Crystal record: Hf3Mn4Al (R-3m)

This crystal was modelled from Hf3Ru4Al (R-3m; itself a constructed crystal) by replacing Ru by Mn.

The geometry is from r2SCAN (our DFT code, 500 eV cutoff) under symmetry constraints. Single-point runs followed with PBEsol+SOC (VASP). Values from PBEsol (our DFT code) follow a separate relaxation.

Computing times, on virtual CPUs of a shared AMD EPYC server
Method | k-points | One run
r2SCAN (our DFT code) | 9×9×9 | 86 s on 2 CPUs
PBEsol (our DFT code) | 9×9×9 | 2 min on 1 CPU
PBEsol+SOC (VASP) | 9×9×9 | not given
v2-sregTM (VASP) | 9×9×9 | not given
LAK (VASP) | 9×9×9 | not given
PBEsol+DMFT (w2dynamics) | 10×10×10 | not given
One run is the wall time to compute the 8-atom cell from scratch, at fixed geometry with those k-points, plus any analysis of its bands, orbitals and charges, which differs between methods. DMFT's k-points and times are for primitive cells, which can have fewer atoms, and one run covers its bands and all the iterations of its loop.

r2SCAN tends to overstate a metal's moments. The formation energy's elemental references include antiferromagnetic fcc Mn. The density of states is a broadened average over interpolated bands, and can be 20% or more from the value at the Fermi level itself. Bulk Hf3Mn4Al was computed with parallel spins. At its relaxed geometry under PBEsol, the lower of two antiparallel starts ends about 35 meV per magnetic atom higher, and no other order was tried. That test may not hold for r2SCAN, which finds much larger moments.

The crystal is trigonal (R-3m). Its primitive cell in POSCAR format:
Hf3Mn4Al
1.0
-2.2148 3.8361 0
2.2148 3.8361 0
-2.2148 -1.2787 -7.4821
Al Mn Hf
1 4 3
Direct
0.5 0 0.5
0.1256 0.7488 0.6231
0.8744 0.2512 0.3769
0.3771 0.2457 0.8686
0.6229 0.7543 0.1314
0 0 0
0.2509 0.4982 0.2474
0.7491 0.5018 0.7526

Property | r2SCAN | PBEsol | PBEsol+SOC
Formation energy (eV/atom) | −0.085 | −0.160 | n/a
Spin moment per atom (μB) | 0.92 | 0.57 | 0.61
Volume per atom (Å³) | 15.89 | 14.63 | n/a
Bulk modulus (GPa) | 125 | 164 | n/a
Density of states at E_F (states/eV per atom) | 0.60 | 0.97 | 0.99
Shear modulus (GPa) | 56 | 72 | n/a

It has no band gap in r2SCAN. LAK in the program VASP disagrees on the spin moment per atom, giving 1.33 μB. Dynamical mean-field theory (PBEsol+DMFT in w2dynamics; U = 6 eV and J = 0.76 eV on Mn d) describes the paramagnet at 600 K. Such results depend on U and J. The paramagnet is a metal whose carriers scatter strongly off the large moments of Mn, so no mass enhancement is given. It has unscreened d moments of up to 2.3 μB.

At 0 K, PBEsol finds no imaginary vibration at the zone centre.